Relaxed structures: Pm-3m PbTiO3(100) on P42/nmc ZrO2(001)

4 cells of PbTiO3(100) on 5 of ZrO2(001), with [001] along [120]; the film is strained by +2.3% and +2.3% in the plane and −1.5% along its normal. The learned potential PET-MAD placed the film on the substrate, for up to three pairs of terminations. DFT then relaxed up to 6 Å on each side of the interface, with the rest of the substrate held and the rest of the film rigid, and the same atoms of each slab alone.

The interface (130 O, 20 Pb, 20 Ti and 35 Zr atoms), relaxed in r2SCAN+rVV10:
205
Lattice="3.5958 7.1917 0 -7.1917 3.5958 0 0 0 50.4" pbc="T T F"
O -5.412 3.603 6.789
O -1.817 3.603 6.789
O 1.779 3.603 6.789
O -1.817 7.199 6.789
O 1.779 7.199 6.789
Zr -1.815 1.804 7.736
Zr -5.41 5.4 7.736
Zr -1.815 5.4 7.736
Zr 1.781 5.4 7.736
Zr -1.815 8.995 7.736
O -3.612 1.808 8.674
O -0.016 1.808 8.674
O -3.612 5.404 8.674
O -0.016 5.404 8.674
O -3.612 9 8.674
O -5.41 3.605 9.406
O -1.815 3.605 9.406
O 1.781 3.605 9.406
O -1.815 7.201 9.406
O 1.781 7.201 9.406
Zr -3.615 3.597 10.376
Zr -0.019 3.597 10.376
Zr -3.615 7.193 10.376
Zr -0.019 7.193 10.376
Zr 3.577 7.193 10.376
O -0.006 1.799 11.381
O -3.602 5.395 11.381
O -0.006 5.395 11.381
O -3.602 8.991 11.381
O -0.006 8.991 11.381
O -5.395 3.596 11.986
O -1.799 3.596 11.986
O 1.796 3.596 11.986
O -1.8 7.192 11.986
O 1.796 7.192 11.986
Zr -1.798 1.798 12.995
Zr -5.394 5.394 12.995
Zr -1.798 5.394 12.995
Zr 1.798 5.394 12.995
Zr -1.798 8.99 12.995
O -3.596 1.798 14.036
O 0 1.798 14.036
O -3.596 5.394 14.036
O 0 5.394 14.036
O -3.596 8.99 14.036
O -5.394 3.596 14.555
O -1.798 3.596 14.555
O 1.798 3.596 14.555
O -1.798 7.192 14.555
O 1.798 7.192 14.555
Zr 0 0 15.596
Zr -3.596 3.596 15.596
Zr 0 3.596 15.596
Zr -3.596 7.192 15.596
Zr 0 7.192 15.596
O -3.596 1.798 16.637
O 0 1.798 16.637
O -3.596 5.394 16.637
O 0 5.394 16.637
O -3.596 8.99 16.637
O -5.394 3.596 17.155
O -1.798 3.596 17.155
O 1.798 3.596 17.155
O -1.798 7.192 17.155
O 1.798 7.192 17.155
Zr -1.798 1.798 18.197
Zr -5.394 5.394 18.197
Zr -1.798 5.394 18.197
Zr 1.798 5.394 18.197
Zr -1.798 8.99 18.197
O -3.605 1.818 19.219
O 0.011 1.889 19.189
O -3.605 5.371 19.237
O 0.006 5.468 19.194
O -3.593 8.998 19.274
O -1.787 3.623 19.729
O -1.827 7.188 19.683
O 1.802 3.614 19.844
O 1.821 7.226 19.767
O -5.438 3.609 19.923
Zr -0.039 7.174 20.749
Zr -0.011 3.476 20.817
Zr -3.542 3.653 20.764
Zr -3.553 7.15 20.796
Zr -3.652 10.632 20.919
O -0.033 5.334 21.732
O -0.163 1.703 21.781
O -3.739 1.877 21.782
O -3.732 5.401 21.852
O -3.822 8.827 21.951
O -1.75 7.162 22.193
O -1.885 3.642 22.317
O 1.668 7.144 22.334
O 1.541 3.4 22.687
O -5.853 3.47 22.857
Zr -1.955 1.803 23.173
Zr 1.524 5.308 23.269
Zr -1.97 5.486 23.377
Zr -1.675 8.803 23.617
Zr -5.617 5.233 23.745
O -3.666 4.641 24.35
O 0.127 8.569 24.317
O -0.397 2.18 24.392
O -0.209 5.486 24.382
O -2.584 7.149 24.504
O 2.323 5.471 25.08
O -1.962 9.307 25.713
O -5.717 4.968 25.856
Ti 0.896 5.704 26.234
Ti -0.773 2.311 26.285
O -2.333 3.242 26.349
Ti -3.974 4.39 26.28
Ti -2.203 7.588 26.351
O 2.118 7.832 26.449
O 0.397 3.999 26.491
O -0.571 6.874 26.645
O -3.258 5.958 26.72
Pb -3.388 10.461 27.839
O -4.268 3.914 28.14
O 1.511 5.753 28.104
O -0.353 2.193 28.219
O -2.486 8.008 28.175
Pb 0.357 8.627 28.151
Pb -5.284 6.855 28.265
Pb -1.569 4.994 28.435
O -3.17 5.904 30.045
O -0.476 6.749 29.974
Ti -0.596 2.33 30.127
O -2.293 3.162 30.074
Ti -4.331 4.012 30.102
O 0.372 4.048 30.117
Ti 1.236 5.988 30.102
Ti -2.514 7.735 30.105
O 2.149 7.653 30.102
O -5.908 4.955 30.197
O -4.147 8.553 30.245
O -1.41 9.466 30.24
O -0.554 2.288 32.044
O -4.149 4.086 32.044
Pb -1.453 4.985 32.044
O 1.244 5.884 32.044
Pb -5.048 6.783 32.044
O -2.352 7.682 32.044
Pb 0.345 8.581 32.044
Pb -3.251 10.379 32.044
Ti -0.554 2.288 33.979
O -2.352 3.187 33.979
Ti -4.149 4.086 33.979
O 0.345 4.086 33.979
O -5.947 4.985 33.979
O -3.251 5.884 33.979
Ti 1.244 5.884 33.979
O -0.554 6.783 33.979
Ti -2.352 7.682 33.979
O 2.143 7.682 33.979
O -4.149 8.581 33.979
O -1.453 9.48 33.979
O -0.554 2.288 35.915
O -4.149 4.086 35.915
Pb -1.453 4.985 35.915
O 1.244 5.884 35.915
Pb -5.048 6.783 35.915
O -2.352 7.682 35.915
Pb 0.345 8.581 35.915
Pb -3.251 10.379 35.915
Ti -0.554 2.288 37.851
O -2.352 3.187 37.851
Ti -4.149 4.086 37.851
O 0.345 4.086 37.851
O -5.947 4.985 37.851
O -3.251 5.884 37.851
Ti 1.244 5.884 37.851
O -0.554 6.783 37.851
Ti -2.352 7.682 37.851
O 2.143 7.682 37.851
O -4.149 8.581 37.851
O -1.453 9.48 37.851
Pb -3.004 1.503 39.734
Pb -6.599 3.301 39.734
Pb -1.206 5.099 39.734
Pb -4.802 6.897 39.734
O -0.653 2.243 39.781
O -4.249 4.041 39.781
O 1.145 5.839 39.781
O -2.451 7.637 39.781
O 0.219 4.094 41.743
O -3.377 5.892 41.743
O 2.017 7.69 41.743
O -1.579 9.488 41.743
Ti -0.401 2.368 41.778
O -2.442 3.103 41.75
Ti -3.996 4.166 41.778
O -6.038 4.901 41.75
Ti 1.397 5.964 41.778
O -0.644 6.699 41.75
Ti -2.199 7.762 41.778
O -4.24 8.497 41.75
Pb -2.842 1.612 43.555
O -0.672 2.214 43.614
Pb -6.438 3.41 43.555
O -4.268 4.012 43.614
Pb -1.045 5.208 43.555
O 1.125 5.81 43.614
Pb -4.64 7.006 43.555
O -2.47 7.608 43.614

The strained slab of Pm-3m PbTiO3(100) alone (60 O, 20 Pb and 20 Ti atoms), relaxed in r2SCAN+rVV10:
100
Lattice="3.5958 7.1917 0 -7.1917 3.5958 0 0 0 30.72" pbc="T T F"
O -2.301 3.091 6.673
O 0.37 3.981 6.674
O -5.897 4.888 6.673
O -3.225 5.779 6.674
O -0.504 6.686 6.673
O 2.169 7.577 6.674
O -4.099 8.485 6.673
O -1.428 9.376 6.674
Ti -0.598 2.429 6.796
Ti -4.194 4.228 6.795
Ti 1.2 6.026 6.795
Ti -2.396 7.824 6.795
Pb -1.517 5.179 8.438
Pb -5.113 6.977 8.438
Pb 0.281 8.775 8.439
Pb -3.315 10.573 8.439
O -0.517 2.192 8.592
O -4.113 3.99 8.592
O 1.28 5.788 8.592
O -2.316 7.586 8.592
Ti -0.601 2.436 10.587
O -2.317 3.124 10.564
O 0.361 4.017 10.563
Ti -4.196 4.234 10.587
O -5.912 4.922 10.564
O -3.234 5.815 10.563
Ti 1.197 6.032 10.587
O -0.519 6.72 10.564
O 2.159 7.612 10.563
Ti -2.398 7.83 10.587
O -4.114 8.518 10.564
O -1.437 9.411 10.563
O -0.55 2.286 12.483
O -4.146 4.084 12.483
Pb -1.449 4.983 12.483
O 1.248 5.882 12.483
Pb -5.045 6.781 12.483
O -2.348 7.68 12.483
Pb 0.349 8.579 12.483
Pb -3.247 10.377 12.483
Ti -0.55 2.286 14.419
O -2.348 3.185 14.419
Ti -4.146 4.084 14.419
O 0.349 4.084 14.419
O -5.944 4.983 14.419
O -3.247 5.882 14.419
Ti 1.248 5.882 14.419
O -0.55 6.781 14.419
Ti -2.348 7.68 14.419
O 2.147 7.68 14.419
O -4.146 8.579 14.419
O -1.449 9.478 14.419
O -0.55 2.286 16.354
O -4.146 4.084 16.354
Pb -1.449 4.983 16.354
O 1.248 5.882 16.354
Pb -5.045 6.781 16.354
O -2.348 7.68 16.354
Pb 0.349 8.579 16.354
Pb -3.247 10.377 16.354
Ti -0.55 2.286 18.29
O -2.348 3.185 18.29
Ti -4.146 4.084 18.29
O 0.349 4.084 18.29
O -5.944 4.983 18.29
O -3.247 5.882 18.29
Ti 1.248 5.882 18.29
O -0.55 6.781 18.29
Ti -2.348 7.68 18.29
O 2.147 7.68 18.29
O -4.146 8.579 18.29
O -1.449 9.478 18.29
Pb -3 1.502 20.173
O -0.65 2.241 20.221
Pb -6.596 3.299 20.173
O -4.245 4.039 20.221
Pb -1.202 5.097 20.173
O 1.148 5.837 20.221
Pb -4.798 6.895 20.173
O -2.448 7.635 20.221
Ti -0.397 2.366 22.217
O -2.438 3.101 22.19
O 0.223 4.093 22.182
Ti -3.993 4.164 22.217
O -6.034 4.899 22.19
O -3.373 5.891 22.182
Ti 1.401 5.962 22.217
O -0.64 6.697 22.19
O 2.021 7.689 22.182
Ti -2.195 7.76 22.217
O -4.236 8.495 22.19
O -1.575 9.486 22.182
Pb -2.839 1.61 23.994
Pb -6.435 3.408 23.994
Pb -1.041 5.206 23.994
Pb -4.637 7.004 23.994
O -0.669 2.212 24.053
O -4.265 4.01 24.053
O 1.129 5.808 24.053
O -2.467 7.606 24.053

The interface (130 O, 20 Pb, 20 Ti and 35 Zr atoms), relaxed in r2SCAN+rVV10:
205
Lattice="3.5958 7.1917 0 -7.1917 3.5958 0 0 0 51.2" pbc="T T F"
O -5.412 3.603 6.749
O -1.817 3.603 6.749
O 1.779 3.603 6.749
O -1.817 7.199 6.749
O 1.779 7.199 6.749
Zr -1.815 1.804 7.697
Zr -5.41 5.4 7.697
Zr -1.815 5.4 7.697
Zr 1.781 5.4 7.697
Zr -1.815 8.995 7.697
O -3.612 1.808 8.634
O -0.016 1.808 8.634
O -3.612 5.404 8.634
O -0.016 5.404 8.634
O -3.612 9 8.634
O -5.41 3.605 9.366
O -1.815 3.605 9.366
O 1.781 3.605 9.366
O -1.815 7.201 9.366
O 1.781 7.201 9.366
Zr -3.615 3.597 10.336
Zr -0.019 3.597 10.336
Zr -3.615 7.193 10.336
Zr -0.019 7.193 10.336
Zr 3.577 7.193 10.336
O -0.006 1.799 11.342
O -3.602 5.395 11.342
O -0.006 5.395 11.342
O -3.602 8.991 11.342
O -0.006 8.991 11.342
O -5.395 3.596 11.946
O -1.799 3.596 11.946
O 1.796 3.596 11.946
O -1.8 7.192 11.946
O 1.796 7.192 11.946
Zr -1.798 1.798 12.956
Zr -5.394 5.394 12.956
Zr -1.798 5.394 12.956
Zr 1.798 5.394 12.956
Zr -1.798 8.99 12.956
O -3.596 1.798 13.997
O 0 1.798 13.997
O -3.596 5.394 13.997
O 0 5.394 13.997
O -3.596 8.99 13.997
O -5.394 3.596 14.515
O -1.798 3.596 14.515
O 1.798 3.596 14.515
O -1.798 7.192 14.515
O 1.798 7.192 14.515
Zr 0 0 15.556
Zr -3.596 3.596 15.556
Zr 0 3.596 15.556
Zr -3.596 7.192 15.556
Zr 0 7.192 15.556
O -3.596 1.798 16.598
O 0 1.798 16.598
O -3.596 5.394 16.598
O 0 5.394 16.598
O -3.596 8.99 16.598
O -5.394 3.596 17.116
O -1.798 3.596 17.116
O 1.798 3.596 17.116
O -1.798 7.192 17.116
O 1.798 7.192 17.116
Zr -1.798 1.798 18.157
Zr -5.394 5.394 18.157
Zr -1.798 5.394 18.157
Zr 1.798 5.394 18.157
Zr -1.798 8.99 18.157
O -3.596 1.8 19.174
O -0.001 1.802 19.171
O -3.597 5.399 19.172
O 0 5.392 19.17
O -3.596 8.987 19.172
O -5.401 3.595 19.766
O -1.807 3.596 19.773
O 1.79 3.596 19.774
O -1.803 7.193 19.769
O 1.791 7.192 19.773
Zr -3.599 3.58 20.776
Zr -0.002 3.586 20.773
Zr -3.594 7.192 20.772
Zr 0 7.194 20.775
Zr -3.595 10.78 20.774
O -0.063 1.788 21.747
O -0.06 5.391 21.746
O -3.653 8.988 21.748
O -3.659 5.387 21.75
O -0.067 8.983 21.751
O -5.472 3.581 22.474
O -1.879 3.576 22.488
O 1.708 3.594 22.493
O -1.901 7.197 22.476
O 1.708 7.19 22.5
Zr -1.865 1.79 23.447
Zr -5.47 5.379 23.412
Zr -1.913 5.39 23.397
Zr 1.65 5.39 23.429
Zr -1.917 8.986 23.421
O -0.056 1.773 24.343
O -0.142 5.414 24.339
O -3.718 9.013 24.35
O -3.685 5.359 24.366
O -0.095 8.956 24.357
O -1.413 1.389 27.045
O -4.465 3.349 27.057
Pb -2.394 4.654 27.056
O 1.058 5.219 27.069
Pb 3.158 6.465 27.123
Pb -5.597 6.6 27.121
O -3.093 6.835 27.075
Pb -0.211 8.31 27.077
O -0.325 3.443 28.777
O -6.443 4.424 28.834
Ti -1.186 1.801 28.888
Ti -4.804 3.57 28.906
Ti 0.612 5.394 28.907
O -1.042 6.203 28.858
Ti -2.935 7.187 28.914
O -2.145 8.853 28.896
O -2.99 2.283 29.027
O -3.597 5.036 28.982
O -4.784 7.626 29.023
O 1.78 6.863 29.055
O -1.062 1.57 30.879
O -4.715 3.347 30.884
Pb -2.103 4.53 30.932
O 0.674 5.109 30.879
Pb -5.684 6.329 30.944
O -2.868 6.92 30.887
Pb -0.273 8.14 30.94
Pb -3.904 9.931 30.947
Ti -1.124 1.629 32.817
O -2.922 2.528 32.817
Ti -4.72 3.427 32.817
O -0.225 3.427 32.817
O -6.518 4.326 32.817
O -3.821 5.225 32.817
Ti 0.674 5.225 32.817
O -1.124 6.124 32.817
Ti -2.922 7.023 32.817
O 1.573 7.023 32.817
O -4.72 7.922 32.817
O -2.023 8.821 32.817
O -1.124 1.629 34.752
O -4.72 3.427 34.752
Pb -2.023 4.326 34.752
O 0.674 5.225 34.752
Pb -5.619 6.124 34.752
O -2.922 7.023 34.752
Pb -0.225 7.922 34.752
Pb -3.821 9.72 34.752
Ti -1.124 1.629 36.688
O -2.922 2.528 36.688
Ti -4.72 3.427 36.688
O -0.225 3.427 36.688
O -6.518 4.326 36.688
O -3.821 5.225 36.688
Ti 0.674 5.225 36.688
O -1.124 6.124 36.688
Ti -2.922 7.023 36.688
O 1.573 7.023 36.688
O -4.72 7.922 36.688
O -2.023 8.821 36.688
O -1.124 1.629 38.624
O -4.72 3.427 38.624
Pb -2.023 4.326 38.624
O 0.674 5.225 38.624
Pb -5.619 6.124 38.624
O -2.922 7.023 38.624
Pb -0.225 7.922 38.624
Pb -3.821 9.72 38.624
Ti -1.271 1.58 40.52
O -2.849 2.546 40.535
Ti -4.867 3.378 40.52
O -0.156 3.456 40.535
O -6.445 4.344 40.535
Ti 0.527 5.176 40.52
O -3.752 5.254 40.535
O -1.051 6.142 40.535
Ti -3.069 6.974 40.52
O 1.642 7.052 40.535
O -4.647 7.94 40.535
O -1.954 8.85 40.535
O -1.028 1.66 42.509
O -4.624 3.458 42.509
O 0.77 5.256 42.509
O -2.826 7.054 42.509
Pb -2.241 4.256 42.659
Pb -5.837 6.054 42.659
Pb -0.443 7.852 42.659
Pb -4.038 9.65 42.659
Ti -1.279 1.578 44.308
Ti -4.874 3.376 44.308
Ti 0.519 5.174 44.308
Ti -3.076 6.972 44.308
O -2.827 2.542 44.438
O -0.14 3.469 44.439
O -6.423 4.34 44.438
O -3.736 5.267 44.439
O -1.029 6.138 44.438
O 1.658 7.065 44.439
O -4.625 7.936 44.438
O -1.938 8.863 44.439

The strained slab of Pm-3m PbTiO3(100) alone (60 O, 20 Pb and 20 Ti atoms), relaxed in r2SCAN+rVV10:
100
Lattice="3.5958 7.1917 0 -7.1917 3.5958 0 0 0 30.72" pbc="T T F"
O -1.35 1.371 6.678
O -4.391 3.353 6.678
Pb -2.298 4.631 6.69
O 1.002 5.151 6.678
Pb 3.095 6.428 6.69
Pb -5.587 6.531 6.69
O -3.148 6.765 6.678
Pb -0.193 8.329 6.689
O -0.37 3.432 8.436
O -6.412 4.414 8.435
O -1.019 6.213 8.436
O -2.168 8.826 8.435
Ti -1.153 1.76 8.508
Ti -4.781 3.547 8.507
Ti 0.612 5.345 8.507
Ti -2.951 7.154 8.508
O -3.002 2.173 8.624
O -3.551 4.987 8.624
O 1.842 6.785 8.624
O -4.8 7.567 8.625
O -1.061 1.511 10.49
O -4.707 3.291 10.49
O 0.686 5.09 10.49
O -2.858 6.905 10.49
Pb -2.093 4.488 10.555
Pb -5.665 6.294 10.555
Pb -0.27 8.092 10.556
Pb -3.891 9.882 10.555
Ti -1.115 1.59 12.427
O -2.913 2.489 12.427
Ti -4.711 3.388 12.427
O -0.216 3.388 12.427
O -6.508 4.287 12.427
O -3.812 5.186 12.427
Ti 0.683 5.186 12.427
O -1.115 6.085 12.427
Ti -2.913 6.984 12.427
O 1.582 6.984 12.427
O -4.711 7.883 12.427
O -2.014 8.782 12.427
O -1.115 1.59 14.362
O -4.711 3.388 14.362
Pb -2.014 4.287 14.362
O 0.683 5.186 14.362
Pb -5.609 6.085 14.362
O -2.913 6.984 14.362
Pb -0.216 7.883 14.362
Pb -3.812 9.681 14.362
Ti -1.115 1.59 16.298
O -2.913 2.489 16.298
Ti -4.711 3.388 16.298
O -0.216 3.388 16.298
O -6.508 4.287 16.298
O -3.812 5.186 16.298
Ti 0.683 5.186 16.298
O -1.115 6.085 16.298
Ti -2.913 6.984 16.298
O 1.582 6.984 16.298
O -4.711 7.883 16.298
O -2.014 8.782 16.298
O -1.115 1.59 18.233
O -4.711 3.388 18.233
Pb -2.014 4.287 18.233
O 0.683 5.186 18.233
Pb -5.609 6.085 18.233
O -2.913 6.984 18.233
Pb -0.216 7.883 18.233
Pb -3.812 9.681 18.233
Ti -1.262 1.542 20.13
O -2.84 2.508 20.145
Ti -4.858 3.34 20.13
O -0.146 3.418 20.145
O -6.436 4.306 20.145
Ti 0.536 5.137 20.13
O -3.742 5.216 20.145
O -1.042 6.104 20.145
Ti -3.06 6.935 20.13
O 1.651 7.014 20.145
O -4.638 7.902 20.145
O -1.944 8.812 20.145
O -1.018 1.622 22.119
O -4.614 3.42 22.119
O 0.78 5.218 22.119
O -2.816 7.016 22.119
Pb -2.231 4.218 22.269
Pb -5.827 6.016 22.269
Pb -0.433 7.814 22.269
Pb -4.029 9.611 22.269
Ti -1.269 1.54 23.918
Ti -4.865 3.337 23.918
Ti 0.529 5.135 23.918
Ti -3.067 6.933 23.918
O -2.818 2.504 24.048
O -0.131 3.431 24.049
O -6.414 4.302 24.048
O -3.727 5.229 24.049
O -1.02 6.099 24.048
O 1.667 7.026 24.049
O -4.616 7.897 24.048
O -1.929 8.824 24.049
